Relaxed structures from a DFT study of interstitial H at the coincidence interface of CoAl(110) with Si-terminated 3C-SiC(111)

They can include metastable forms and reference structures, such as a clean host or a free molecule. Learned potentials proposed many of the starting structures, and made any amorphous part.

A periodic cell (Al64Co64H), relaxed in r2SCAN:
129
Lattice="11.2928 0 0 0 11.2928 0 0 0 11.2928" pbc="T T T"
Co 0.01 2.821 0.003
Co 0.01 11.288 0.003
Al 1.45 1.408 1.381
Al 4.247 1.408 1.41
Al 7.066 1.408 1.41
Al 9.864 1.408 1.381
Al 1.432 4.246 1.399
Al 4.246 4.232 1.409
Al 7.067 4.232 1.409
Al 9.881 4.246 1.399
Al 1.422 7.054 1.409
Al 4.247 7.054 1.408
Al 7.066 7.054 1.408
Al 9.891 7.054 1.409
Al 1.432 9.863 1.399
Al 4.246 9.877 1.409
Al 7.067 9.877 1.409
Al 9.881 9.863 1.399
H 0.01 1.408 2.821
Co 2.828 2.821 2.821
Co 5.656 2.82 2.821
Co 8.485 2.821 2.821
Co 0.01 2.92 2.821
Co 2.838 5.645 2.821
Co 5.657 5.643 2.821
Co 8.475 5.645 2.821
Co 0.01 5.654 2.821
Co 0.01 8.455 2.821
Co 2.838 8.463 2.821
Co 5.657 8.465 2.821
Co 8.475 8.463 2.821
Co 0.01 11.188 2.821
Co 2.828 11.288 2.821
Co 5.657 11.288 2.821
Co 8.485 11.288 2.821
Al 4.247 1.408 4.232
Al 7.066 1.408 4.231
Al 1.432 4.246 4.243
Al 4.246 4.232 4.233
Al 7.067 4.232 4.232
Al 9.881 4.246 4.242
Al 1.422 7.054 4.232
Al 4.247 7.054 4.233
Al 7.066 7.054 4.233
Al 9.891 7.054 4.232
Al 1.432 9.863 4.243
Al 4.246 9.877 4.233
Al 7.067 9.877 4.233
Al 9.881 9.863 4.242
Al 1.449 1.408 4.26
Al 9.864 1.408 4.26
Co 0.01 2.821 5.638
Co 2.839 2.823 5.65
Co 5.657 2.82 5.644
Co 8.474 2.823 5.65
Co 0.01 5.645 5.648
Co 2.837 5.645 5.647
Co 5.657 5.643 5.644
Co 8.476 5.645 5.647
Co 0.01 8.463 5.648
Co 2.837 8.463 5.647
Co 5.657 8.466 5.644
Co 8.476 8.463 5.647
Co 0.01 11.288 5.638
Co 2.839 11.285 5.65
Co 5.657 11.289 5.644
Co 8.474 11.286 5.65
Al 1.421 1.408 7.057
Al 4.247 1.408 7.057
Al 7.066 1.408 7.057
Al 9.892 1.408 7.057
Al 1.422 4.232 7.057
Al 4.247 4.232 7.057
Al 7.066 4.232 7.057
Al 9.891 4.232 7.057
Al 1.423 7.054 7.057
Al 4.247 7.054 7.057
Al 7.066 7.054 7.057
Al 9.89 7.054 7.057
Al 1.422 9.877 7.057
Al 4.247 9.876 7.057
Al 7.066 9.876 7.057
Al 9.891 9.877 7.057
Co 0.01 2.82 8.467
Co 2.834 2.82 8.467
Co 5.656 2.82 8.467
Co 8.479 2.82 8.467
Co 0.01 5.643 8.467
Co 2.834 5.643 8.467
Co 5.656 5.643 8.467
Co 8.479 5.643 8.467
Co 0.01 8.465 8.467
Co 2.834 8.466 8.467
Co 5.657 8.465 8.467
Co 8.479 8.466 8.467
Co 0.01 11.288 8.467
Co 2.834 11.289 8.467
Co 5.656 11.289 8.467
Co 8.479 11.289 8.467
Al 1.421 1.408 9.877
Al 4.247 1.408 9.877
Al 7.066 1.408 9.877
Al 9.892 1.408 9.877
Al 1.422 4.232 9.877
Al 4.247 4.232 9.877
Al 7.066 4.232 9.877
Al 9.891 4.232 9.877
Al 1.423 7.054 9.877
Al 4.247 7.054 9.877
Al 7.066 7.054 9.877
Al 9.89 7.054 9.877
Al 1.422 9.877 9.877
Al 4.247 9.876 9.877
Al 7.066 9.876 9.877
Al 9.891 9.877 9.877
Co 2.839 2.823 11.284
Co 5.656 2.82 11.29
Co 8.474 2.823 11.284
Co 0.01 5.645 11.286
Co 2.837 5.645 11.287
Co 5.656 5.643 11.29
Co 8.476 5.645 11.287
Co 0.01 8.463 11.286
Co 2.837 8.463 11.287
Co 5.656 8.466 11.29
Co 8.476 8.463 11.287
Co 2.839 11.285 11.284
Co 5.656 11.289 11.29
Co 8.474 11.286 11.284

A periodic cell (Al56C44Co56HSi44), relaxed in r2SCAN with the first 38 atoms held:
201
Lattice="0 7.9847 0 -11.2921 0 0 0.1708 -0.1294 24.3483" pbc="T T T"
Si 0.105 0.045 20.865
Si -2.944 0.818 20.909
Si -6.07 1.523 20.889
Si -9.134 2.209 20.886
Si -0.865 2.932 20.891
Si -3.974 3.649 20.881
Si -7.078 4.422 20.903
Si -10.122 5.13 20.873
Si -1.914 5.816 20.918
Si -8.123 7.303 20.899
Si -5.025 6.6 21.01
C -8.781 3.946 21.422
C -7.77 1.037 21.523
C -10.834 1.752 21.477
C -2.584 2.525 21.512
C -5.688 3.203 21.549
C -0.515 4.695 21.541
C -9.86 6.859 21.543
C -1.639 7.537 21.529
C -4.68 0.401 21.557
C -6.773 6.158 21.57
C -3.655 5.357 21.682
Al -9.372 -0.124 23.339
Co -5.13 1.89 23.32
Co -10.761 5.861 23.276
Co -2.365 6.054 23.301
Al -6.524 7.85 23.35
Al -3.747 -0.022 23.426
Al -0.927 0.012 23.413
Co -7.895 1.794 23.425
Al -9.284 3.845 23.379
Al -6.412 3.842 23.447
Al -0.85 3.897 23.417
Al -3.637 3.96 23.441
Co -7.697 5.817 23.408
Co -10.766 1.88 23.47
Co -2.351 2.011 23.466
Co -5.023 5.9 23.478
Co -10.91 0.015 1.034
Co -8.095 0.003 1.041
Co -5.284 0.049 1.046
Al -9.497 2.01 1.021
Al -6.671 2.009 1.026
Al -3.87 2.046 1.044
Al -1.04 2.05 1.042
Co -10.907 4.039 1.029
Co -8.074 3.991 1.03
Al -9.488 6.005 0.958
Al -1.035 6.049 0.977
Co -2.454 0.069 1.052
Co -5.239 4.006 1.068
Co -2.434 4.075 1.071
Al -6.656 6.01 1.052
Al -3.842 6.051 1.051
Al -9.498 0.026 3.017
Al -6.682 0.031 3.032
Al -3.854 0.043 3.039
Al -1.022 0.037 3.024
Co -10.907 2.034 3.032
Co -8.09 2.025 3.035
Co -5.263 2.028 3.044
Co -2.435 2.038 3.045
Al -9.494 4.026 3.016
Al -6.674 4.019 3.033
Al -3.843 4.034 3.045
Al -1.019 4.041 3.028
Co -10.901 6.023 3.009
Co -8.088 6.011 3.025
Co -5.262 6.024 3.043
Co -2.432 6.04 3.03
Co -10.904 0.038 5.021
Co -8.087 0.036 5.023
Co -5.262 0.035 5.032
Co -2.433 0.038 5.029
Al -9.497 2.033 5.029
Al -6.673 2.032 5.033
Al -3.846 2.032 5.039
Al -1.024 2.034 5.033
Co -10.903 4.029 5.022
Co -8.086 4.028 5.025
Co -5.26 4.028 5.03
Co -2.431 4.03 5.027
Al -9.496 6.025 5.018
Al -6.677 6.024 5.026
Al -3.843 6.027 5.028
Al -1.017 6.028 5.019
Al -9.496 0.042 7.019
Al -6.67 0.041 7.02
Al -3.843 0.039 7.021
Al -1.02 0.041 7.021
Co -10.909 2.035 7.033
Co -8.085 2.041 7.023
Co -5.259 2.033 7.036
Co -2.431 2.03 7.041
Al -9.499 4.036 7.017
Al -6.674 4.033 7.019
Al -3.841 4.024 7.02
Al -1.017 4.027 7.018
Co -10.901 6.031 7.018
Co -8.087 6.032 7.019
Co -5.257 6.023 7.016
Co -2.426 6.022 7.009
Co -10.905 0.043 9.012
Co -5.249 0.032 9
Co -2.426 0.028 8.992
Co -8.08 0.057 8.983
Al -9.524 2.047 9.035
Al -6.676 2.041 9.048
Co -10.906 4.041 9.005
Co -5.256 4.028 8.993
Co -2.414 4.01 8.986
Co -8.096 4.057 8.987
Al -6.679 6.038 9.032
Al -3.827 6.023 9.006
Al -0.993 6.029 9.029
Al -3.832 2.023 9.078
Al -1.03 2.027 9.094
Al -9.484 6.044 9.059
Al -6.706 4.023 10.941
Al -3.821 4.059 10.932
Al -3.838 0.005 11.002
Al -1.046 -0.007 11.007
Al -9.467 0.056 10.974
Al -6.664 0.074 10.986
Co -8.217 2.059 10.993
Al -9.489 4.051 10.989
Al -1.02 4.076 11.003
Co -2.367 5.997 10.955
Co -5.223 6.072 10.983
Co -10.971 2.05 11.13
Co -5.29 2.037 11.063
Co -10.831 6.053 11.106
Co -8.039 6.1 11.105
Co -2.436 1.979 11.213
H -5.243 5.031 12.03
Si -9.039 2.075 13.204
Si -1.97 5.731 13.214
Si -5.975 1.389 13.273
Si -0.872 2.753 13.301
Si -10.192 5.053 13.305
Si -5 6.418 13.307
Si -8.045 7.078 13.328
Si -2.88 0.665 13.358
Si -3.972 3.47 13.417
Si -7.104 4.305 13.415
Si -11.113 7.82 13.378
C -4.624 0.168 13.948
C -7.696 0.86 13.925
C -10.774 1.592 13.925
C -0.594 4.517 13.925
C -2.582 2.349 14.042
C -5.712 3.091 14.014
C -8.818 3.808 13.952
C -3.641 5.234 13.978
C -9.76 6.699 14.042
C -1.564 7.421 13.976
C -6.682 5.982 14.06
Si -7.72 0.904 15.837
Si -10.8 1.638 15.841
Si -8.785 3.821 15.848
Si -0.571 4.538 15.831
Si -4.644 0.184 15.859
Si -2.592 2.367 15.907
Si -5.694 3.102 15.895
Si -3.63 5.264 15.869
Si -6.696 5.998 15.913
Si -9.78 6.715 15.902
Si -1.573 7.444 15.869
C -9.443 0.459 16.483
C -1.227 1.182 16.49
C -4.32 1.909 16.499
C -7.413 2.635 16.476
C -10.494 3.363 16.467
C -2.269 4.091 16.503
C -5.337 4.817 16.532
C -8.42 5.529 16.511
C -0.222 6.252 16.485
C -3.291 6.987 16.504
C -6.358 7.721 16.516
Si -9.457 0.487 18.368
Si -1.237 1.212 18.376
Si -4.323 1.928 18.387
Si -7.409 2.657 18.369
Si -10.48 3.385 18.361
Si -2.261 4.108 18.381
Si -5.339 4.843 18.41
Si -8.427 5.555 18.387
Si -0.227 6.275 18.372
Si -3.297 7.011 18.406
Si -6.37 7.742 18.408
C 0.107 0.015 18.983
C -2.954 0.753 19.01
C -6.043 1.481 19.006
C -9.119 2.2 18.983
C -0.897 2.94 18.996
C -3.978 3.657 19.012
C -7.049 4.376 19.015
C -10.149 5.111 18.988
C -1.944 5.818 19.027
C -8.103 7.283 19.012
C -5.006 6.559 19.083

A periodic cell (Al56C44Co56HSi44), relaxed in r2SCAN with the first 38 atoms held:
201
Lattice="0 7.9847 0 -11.2921 0 0 0.1708 -0.1294 24.3483" pbc="T T T"
Si 0.105 0.045 20.865
Si -2.944 0.818 20.909
Si -6.07 1.523 20.889
Si -9.134 2.209 20.886
Si -0.865 2.932 20.891
Si -3.974 3.649 20.881
Si -7.078 4.422 20.903
Si -10.122 5.13 20.873
Si -1.914 5.816 20.918
Si -8.123 7.303 20.899
Si -5.025 6.6 21.01
C -8.781 3.946 21.422
C -7.77 1.037 21.523
C -10.834 1.752 21.477
C -2.584 2.525 21.512
C -5.688 3.203 21.549
C -0.515 4.695 21.541
C -9.86 6.859 21.543
C -1.639 7.537 21.529
C -4.68 0.401 21.557
C -6.773 6.158 21.57
C -3.655 5.357 21.682
Al -9.372 -0.124 23.339
Co -5.13 1.89 23.32
Co -10.761 5.861 23.276
Co -2.365 6.054 23.301
Al -6.524 7.85 23.35
Al -3.747 -0.022 23.426
Al -0.927 0.012 23.413
Co -7.895 1.794 23.425
Al -9.284 3.845 23.379
Al -6.412 3.842 23.447
Al -0.85 3.897 23.417
Al -3.637 3.96 23.441
Co -7.697 5.817 23.408
Co -10.766 1.88 23.47
Co -2.351 2.011 23.466
Co -5.023 5.9 23.478
Co -10.906 0.015 1.033
Co -8.092 0.003 1.04
Co -5.281 0.049 1.045
Al -9.494 2.01 1.02
Al -6.668 2.009 1.025
Al -3.866 2.046 1.043
Al -1.037 2.05 1.041
Co -10.903 4.039 1.028
Co -8.07 3.99 1.029
Al -9.484 6.005 0.957
Al -1.031 6.049 0.976
Al -3.839 6.05 1.05
Co -2.45 0.069 1.05
Co -5.235 4.006 1.067
Co -2.43 4.075 1.07
Al -6.652 6.009 1.051
Al -9.49 0.026 3.015
Al -6.675 0.031 3.03
Al -3.847 0.043 3.036
Al -1.014 0.037 3.022
Co -10.899 2.033 3.031
Co -8.083 2.025 3.033
Co -5.256 2.029 3.042
Co -2.427 2.038 3.044
Al -9.487 4.026 3.015
Al -6.667 4.019 3.031
Al -3.836 4.034 3.043
Al -1.011 4.04 3.027
Co -10.893 6.022 3.007
Co -8.081 6.011 3.023
Co -5.254 6.024 3.04
Co -2.424 6.04 3.028
Co -10.892 0.037 5.019
Co -8.077 0.036 5.021
Co -5.252 0.036 5.027
Co -2.42 0.038 5.025
Al -9.486 2.032 5.028
Al -6.664 2.032 5.03
Al -3.835 2.033 5.035
Al -1.011 2.033 5.031
Co -10.891 4.028 5.022
Co -8.076 4.028 5.024
Co -5.25 4.029 5.027
Co -2.419 4.029 5.025
Al -9.484 6.024 5.017
Al -6.667 6.024 5.022
Al -3.833 6.027 5.023
Al -1.004 6.027 5.015
Al -9.48 0.04 7.019
Al -6.658 0.041 7.013
Al -3.829 0.039 7.01
Al -1.002 0.038 7.016
Co -10.892 2.032 7.034
Co -8.071 2.04 7.023
Co -5.246 2.037 7.027
Co -2.415 2.028 7.038
Al -9.481 4.034 7.02
Al -6.66 4.032 7.017
Al -3.827 4.023 7.014
Al -1.002 4.024 7.018
Co -10.884 6.028 7.014
Co -8.071 6.031 7.019
Co -5.246 6.023 7.009
Co -2.41 6.02 7.001
Co -10.886 0.037 9.012
Co -5.234 0.042 8.975
Co -2.411 0.02 8.986
Co -8.058 0.052 8.985
Al -9.501 2.043 9.041
Al -6.66 2.042 9.045
Co -10.886 4.036 9.006
Co -5.237 4.031 8.993
Co -2.402 4.011 8.991
Co -8.07 4.057 8.995
Al -6.656 6.039 9.037
Al -3.818 6.022 8.981
Al -0.972 6.023 9.017
Al -3.816 2.027 9.059
Al -1.011 2.022 9.091
Al -9.463 6.038 9.062
Al -3.829 0.052 10.949
Al -3.826 4.025 10.935
Al -9.441 0.046 10.974
Al -1.028 -0.015 10.999
Al -6.632 0.056 10.98
Co -8.181 2.054 11
Al -9.464 4.042 10.993
Al -6.655 4.033 10.955
Al -1.001 4.06 10.999
Co -2.36 5.979 10.953
Co -5.188 6.061 11.01
Co -10.946 2.035 11.13
Co -5.277 2.027 11.062
Co -10.821 6.042 11.107
Co -8.011 6.087 11.12
Co -2.408 1.973 11.205
H -3.759 6.169 11.731
Si -9.045 2.078 13.203
Si -1.965 5.722 13.234
Si -5.99 1.392 13.27
Si -0.889 2.749 13.3
Si -10.199 5.052 13.304
Si -5.053 6.392 13.327
Si -8.058 7.079 13.336
Si -2.897 0.666 13.357
Si -3.998 3.478 13.41
Si -7.102 4.321 13.405
Si -11.121 7.823 13.376
C -4.641 0.154 13.938
C -7.708 0.86 13.926
C -10.784 1.595 13.924
C -8.82 3.812 13.945
C -0.6 4.51 13.93
C -2.603 2.35 14.039
C -5.728 3.094 14.014
C -3.652 5.232 13.982
C -9.773 6.699 14.045
C -1.574 7.421 13.972
C -6.713 5.983 14.089
Si -7.729 0.904 15.839
Si -10.808 1.638 15.84
Si -8.791 3.822 15.845
Si -0.578 4.535 15.835
Si -4.654 0.182 15.855
Si -2.604 2.367 15.904
Si -5.704 3.103 15.895
Si -3.638 5.262 15.871
Si -6.709 5.998 15.931
Si -9.789 6.715 15.904
Si -1.583 7.444 15.868
C -9.452 0.459 16.483
C -1.235 1.182 16.488
C -4.331 1.908 16.496
C -7.422 2.635 16.477
C -10.499 3.362 16.466
C -2.277 4.089 16.505
C -5.345 4.816 16.536
C -8.432 5.527 16.518
C -0.231 6.252 16.485
C -3.299 6.986 16.503
C -6.366 7.722 16.52
Si -9.463 0.487 18.368
Si -1.242 1.212 18.375
Si -4.329 1.927 18.386
Si -7.414 2.657 18.37
Si -10.483 3.385 18.361
Si -2.266 4.107 18.382
Si -5.343 4.842 18.413
Si -8.434 5.554 18.391
Si -0.232 6.275 18.373
Si -3.302 7.011 18.406
Si -6.375 7.743 18.41
C 0.103 0.015 18.983
C -2.959 0.753 19.009
C -6.047 1.482 19.007
C -9.123 2.199 18.983
C -0.9 2.94 18.995
C -3.982 3.656 19.012
C -7.054 4.376 19.016
C -10.154 5.11 18.989
C -1.949 5.817 19.027
C -8.108 7.283 19.012
C -5.01 6.558 19.084

A periodic cell (Al56C44Co56HSi44), relaxed in r2SCAN with the first 38 atoms held:
201
Lattice="0 7.9847 0 -11.2921 0 0 0.1708 -0.1294 24.3483" pbc="T T T"
Si 0.105 0.045 20.865
Si -2.944 0.818 20.909
Si -6.07 1.523 20.889
Si -9.134 2.209 20.886
Si -0.865 2.932 20.891
Si -3.974 3.649 20.881
Si -7.078 4.422 20.903
Si -10.122 5.13 20.873
Si -1.914 5.816 20.918
Si -8.123 7.303 20.899
Si -5.025 6.6 21.01
C -8.781 3.946 21.422
C -7.77 1.037 21.523
C -10.834 1.752 21.477
C -2.584 2.525 21.512
C -5.688 3.203 21.549
C -0.515 4.695 21.541
C -9.86 6.859 21.543
C -1.639 7.537 21.529
C -4.68 0.401 21.557
C -6.773 6.158 21.57
C -3.655 5.357 21.682
Al -9.372 -0.124 23.339
Co -5.13 1.89 23.32
Co -10.761 5.861 23.276
Co -2.365 6.054 23.301
Al -6.524 7.85 23.35
Al -3.747 -0.022 23.426
Al -0.927 0.012 23.413
Co -7.895 1.794 23.425
Al -9.284 3.845 23.379
Al -6.412 3.842 23.447
Al -0.85 3.897 23.417
Al -3.637 3.96 23.441
Co -7.697 5.817 23.408
Co -10.766 1.88 23.47
Co -2.351 2.011 23.466
Co -5.023 5.9 23.478
Co -10.919 0.015 1.033
Co -8.104 0.004 1.04
Co -5.293 0.05 1.044
Al -9.505 2.011 1.02
Al -6.679 2.01 1.026
Al -3.878 2.047 1.042
Al -1.048 2.051 1.04
Co -10.915 4.039 1.029
Co -8.082 3.991 1.029
Al -9.496 6.005 0.958
Al -1.043 6.049 0.976
Co -2.462 0.069 1.05
Co -5.247 4.007 1.068
Co -2.443 4.076 1.07
Al -6.664 6.01 1.052
Al -3.851 6.051 1.052
Al -9.515 0.026 3.015
Al -6.698 0.032 3.03
Al -3.87 0.044 3.037
Al -1.039 0.038 3.023
Co -10.924 2.035 3.031
Co -8.107 2.026 3.033
Co -5.279 2.03 3.042
Co -2.452 2.039 3.043
Al -9.511 4.027 3.015
Al -6.691 4.02 3.031
Al -3.859 4.035 3.044
Al -1.036 4.042 3.028
Co -10.919 6.024 3.009
Co -8.106 6.012 3.023
Co -5.278 6.026 3.042
Co -2.448 6.041 3.03
Co -10.931 0.039 5.02
Co -8.113 0.036 5.021
Co -5.285 0.037 5.028
Co -2.457 0.038 5.028
Al -9.525 2.034 5.024
Al -6.697 2.033 5.027
Al -3.869 2.034 5.035
Al -1.051 2.035 5.032
Co -10.93 4.031 5.022
Co -8.112 4.03 5.023
Co -5.284 4.03 5.027
Co -2.456 4.032 5.028
Al -9.522 6.026 5.017
Al -6.701 6.025 5.024
Al -3.867 6.028 5.028
Al -1.043 6.029 5.021
Al -9.533 0.041 7.016
Al -6.703 0.041 7.01
Al -3.874 0.04 7.019
Al -1.056 0.041 7.024
Co -10.945 2.035 7.029
Co -8.122 2.04 7.01
Co -5.288 2.037 7.024
Co -2.464 2.031 7.041
Al -9.533 4.037 7.015
Al -6.706 4.033 7.012
Al -3.873 4.025 7.02
Al -1.054 4.028 7.022
Co -10.936 6.031 7.019
Co -8.119 6.033 7.019
Co -5.287 6.023 7.015
Co -2.46 6.023 7.015
Co -10.948 0.044 9.013
Co -5.292 0.042 8.979
Co -2.472 0.029 9.002
Co -8.121 0.057 8.98
Al -9.571 2.046 9.02
Al -6.721 2.036 9.005
Co -10.948 4.041 9.003
Co -5.297 4.018 8.993
Co -2.464 4.009 8.997
Co -8.131 4.053 8.986
Al -6.711 6.041 9.025
Al -3.872 6.024 9.02
Al -1.035 6.029 9.037
Al -3.875 2.022 9.082
Al -1.077 2.027 9.097
Al -9.525 6.043 9.058
Al -6.718 4.095 10.922
Al -6.703 0.005 10.968
Al -3.903 -0.021 11.01
Al -1.092 -0.005 11.016
Al -9.508 0.056 10.973
Co -8.238 2.054 10.965
Al -9.531 4.039 10.979
Al -3.891 4.066 10.955
Al -1.066 4.068 11.003
Co -5.262 6.037 10.995
Co -2.403 5.993 10.97
Co -11.028 2.048 11.128
Co -5.407 1.987 11.067
Co -10.864 6.052 11.108
Co -8.089 6.086 11.108
Co -2.529 1.972 11.227
H -6.814 2.411 11.741
Si -9.013 2.074 13.204
Si -1.945 5.729 13.22
Si -5.919 1.359 13.329
Si -0.835 2.756 13.306
Si -10.164 5.059 13.299
Si -4.975 6.386 13.267
Si -8.023 7.075 13.331
Si -2.86 0.661 13.36
Si -3.936 3.482 13.416
Si -7.048 4.343 13.416
Si -11.092 7.824 13.375
C -7.665 0.86 13.921
C -10.743 1.592 13.933
C -8.775 3.813 13.935
C -0.566 4.518 13.929
C -4.588 0.142 13.957
C -2.551 2.346 14.038
C -5.678 3.088 14.009
C -3.612 5.231 13.987
C -9.739 6.703 14.043
C -1.54 7.422 13.975
C -6.656 6.001 14.077
Si -7.699 0.903 15.838
Si -10.78 1.637 15.844
Si -8.761 3.822 15.839
Si -0.551 4.538 15.832
Si -4.622 0.178 15.865
Si -2.571 2.367 15.905
Si -5.672 3.105 15.894
Si -3.61 5.264 15.873
Si -6.676 6.004 15.921
Si -9.762 6.715 15.902
Si -1.554 7.445 15.87
C -9.423 0.459 16.483
C -1.207 1.182 16.492
C -4.301 1.908 16.496
C -7.393 2.636 16.472
C -10.471 3.365 16.463
C -2.25 4.09 16.505
C -5.319 4.819 16.535
C -8.403 5.529 16.511
C -0.204 6.253 16.486
C -3.271 6.986 16.509
C -6.339 7.724 16.523
Si -9.446 0.486 18.369
Si -1.226 1.212 18.377
Si -4.312 1.928 18.387
Si -7.398 2.658 18.368
Si -10.467 3.386 18.359
Si -2.249 4.108 18.382
Si -5.328 4.843 18.412
Si -8.417 5.554 18.387
Si -0.216 6.275 18.373
Si -3.285 7.01 18.41
Si -6.359 7.743 18.412
C 0.117 0.015 18.983
C -2.944 0.754 19.011
C -6.033 1.483 19.007
C -9.109 2.2 18.982
C -0.886 2.94 18.995
C -3.968 3.657 19.012
C -7.04 4.377 19.015
C -10.139 5.111 18.988
C -1.934 5.817 19.028
C -8.094 7.283 19.013
C -4.997 6.559 19.085

A periodic cell (Al56C44Co56HSi44), relaxed in r2SCAN with the first 38 atoms held:
201
Lattice="0 7.9847 0 -11.2921 0 0 0.1708 -0.1294 24.3483" pbc="T T T"
Si 0.105 0.045 20.865
Si -2.944 0.818 20.909
Si -6.07 1.523 20.889
Si -9.134 2.209 20.886
Si -0.865 2.932 20.891
Si -3.974 3.649 20.881
Si -7.078 4.422 20.903
Si -10.122 5.13 20.873
Si -1.914 5.816 20.918
Si -8.123 7.303 20.899
Si -5.025 6.6 21.01
C -8.781 3.946 21.422
C -7.77 1.037 21.523
C -10.834 1.752 21.477
C -2.584 2.525 21.512
C -5.688 3.203 21.549
C -0.515 4.695 21.541
C -9.86 6.859 21.543
C -1.639 7.537 21.529
C -4.68 0.401 21.557
C -6.773 6.158 21.57
C -3.655 5.357 21.682
Al -9.372 -0.124 23.339
Co -5.13 1.89 23.32
Co -10.761 5.861 23.276
Co -2.365 6.054 23.301
Al -6.524 7.85 23.35
Al -3.747 -0.022 23.426
Al -0.927 0.012 23.413
Co -7.895 1.794 23.425
Al -9.284 3.845 23.379
Al -6.412 3.842 23.447
Al -0.85 3.897 23.417
Al -3.637 3.96 23.441
Co -7.697 5.817 23.408
Co -10.766 1.88 23.47
Co -2.351 2.011 23.466
Co -5.023 5.9 23.478
Co -10.912 0.028 1.033
Co -8.098 0.017 1.04
Co -5.286 0.063 1.044
Al -9.499 2.024 1.02
Al -6.673 2.022 1.026
Al -3.872 2.059 1.042
Al -1.042 2.063 1.04
Co -8.075 4.003 1.029
Co -10.909 4.051 1.028
Al -9.489 6.017 0.957
Al -3.844 6.064 1.05
Al -1.036 6.062 0.975
Co -2.456 0.082 1.05
Co -5.241 4.021 1.067
Co -2.436 4.09 1.069
Al -6.658 6.024 1.051
Al -9.502 0.051 3.015
Al -6.686 0.057 3.029
Al -3.857 0.069 3.035
Al -1.026 0.062 3.021
Co -10.911 2.059 3.031
Co -8.094 2.051 3.033
Co -5.267 2.055 3.041
Co -2.438 2.064 3.043
Al -6.678 4.044 3.031
Al -9.498 4.051 3.015
Al -3.847 4.059 3.043
Al -1.023 4.066 3.027
Co -10.906 6.047 3.007
Co -8.093 6.036 3.022
Co -5.265 6.051 3.04
Co -2.435 6.065 3.028
Co -10.911 0.074 5.018
Co -8.094 0.073 5.018
Co -5.266 0.073 5.025
Co -2.437 0.075 5.025
Al -9.504 2.07 5.026
Al -6.679 2.07 5.028
Al -3.851 2.07 5.035
Al -1.03 2.071 5.032
Co -10.91 4.066 5.022
Co -8.093 4.066 5.023
Co -5.265 4.066 5.027
Co -2.436 4.066 5.027
Al -9.504 6.061 5.014
Al -6.682 6.061 5.02
Al -3.847 6.063 5.023
Al -1.023 6.063 5.017
Al -9.507 0.09 7.012
Al -6.677 0.091 7.006
Al -3.847 0.087 7.012
Al -1.028 0.086 7.02
Co -10.918 2.083 7.031
Co -8.093 2.09 7.017
Co -5.263 2.085 7.028
Co -2.438 2.076 7.04
Al -9.506 4.083 7.019
Al -6.68 4.08 7.014
Al -3.848 4.07 7.019
Al -1.027 4.073 7.022
Co -10.911 6.077 7.016
Co -8.095 6.079 7.01
Co -5.261 6.071 7.005
Co -2.433 6.068 7.007
Co -10.915 0.101 9.01
Co -8.089 0.116 8.967
Co -5.259 0.101 8.969
Co -2.439 0.08 8.993
Al -9.531 2.106 9.03
Al -6.68 2.111 9.034
Co -10.916 4.1 9.008
Co -8.097 4.12 8.995
Co -5.264 4.087 8.997
Co -2.431 4.066 8.994
Al -9.5 6.102 9.047
Al -6.681 6.097 9
Al -3.838 6.08 9.002
Al -1.006 6.082 9.037
Al -3.839 2.081 9.08
Al -1.044 2.083 9.094
Al -6.675 0.188 10.921
Al -3.863 0.047 10.993
Al -9.473 0.127 10.969
Al -1.058 0.053 11.004
Co -8.215 2.124 10.99
Al -9.494 4.112 10.988
Al -6.692 4.08 10.963
Al -3.858 4.135 10.961
Al -1.034 4.128 11.007
Co -2.388 6.047 10.97
Co -5.246 6.114 10.979
Co -10.983 2.113 11.111
Co -5.278 2.085 11.079
Co -10.833 6.124 11.124
Co -8.055 6.182 11.083
Co -2.456 2.032 11.226
H -6.59 6.438 11.741
Si -9.037 2.06 13.201
Si -1.967 5.71 13.224
Si -5.964 1.356 13.287
Si -0.869 2.733 13.288
Si -10.185 5.03 13.32
Si -4.98 6.36 13.28
Si -2.879 0.635 13.362
Si -3.977 3.439 13.406
Si -7.07 4.256 13.438
Si -8.066 7.051 13.36
Si -11.111 7.785 13.373
C -4.62 0.125 13.942
C -7.696 0.834 13.922
C -10.771 1.565 13.916
C -0.591 4.493 13.926
C -2.58 2.323 14.035
C -5.699 3.049 14.036
C -8.805 3.787 13.955
C -3.632 5.194 13.978
C -1.561 7.398 13.981
C -6.679 5.952 14.06
C -9.767 6.672 14.064
Si -7.718 0.885 15.839
Si -10.798 1.619 15.836
Si -0.57 4.519 15.833
Si -4.641 0.162 15.855
Si -2.59 2.348 15.903
Si -5.685 3.077 15.909
Si -8.78 3.804 15.852
Si -3.627 5.24 15.87
Si -6.692 5.977 15.912
Si -9.78 6.695 15.916
Si -1.572 7.427 15.873
C -9.442 0.443 16.484
C -1.224 1.166 16.489
C -4.314 1.886 16.503
C -7.41 2.616 16.48
C -10.491 3.345 16.465
C -2.267 4.072 16.504
C -5.334 4.797 16.535
C -8.416 5.512 16.517
C -0.223 6.234 16.491
C -3.289 6.966 16.503
C -6.356 7.702 16.515
Si -9.456 0.478 18.369
Si -1.235 1.202 18.376
Si -4.319 1.915 18.389
Si -7.408 2.646 18.372
Si -10.478 3.375 18.36
Si -2.259 4.097 18.382
Si -5.337 4.832 18.412
Si -8.424 5.544 18.39
Si -0.227 6.264 18.376
Si -3.296 6.999 18.406
Si -6.368 7.731 18.408
C 0.108 0.006 18.984
C -2.952 0.742 19.011
C -6.041 1.471 19.006
C -9.118 2.191 18.984
C -0.895 2.931 18.996
C -3.976 3.646 19.012
C -7.048 4.367 19.017
C -10.147 5.102 18.988
C -1.944 5.807 19.029
C -8.102 7.274 19.012
C -5.005 6.549 19.084
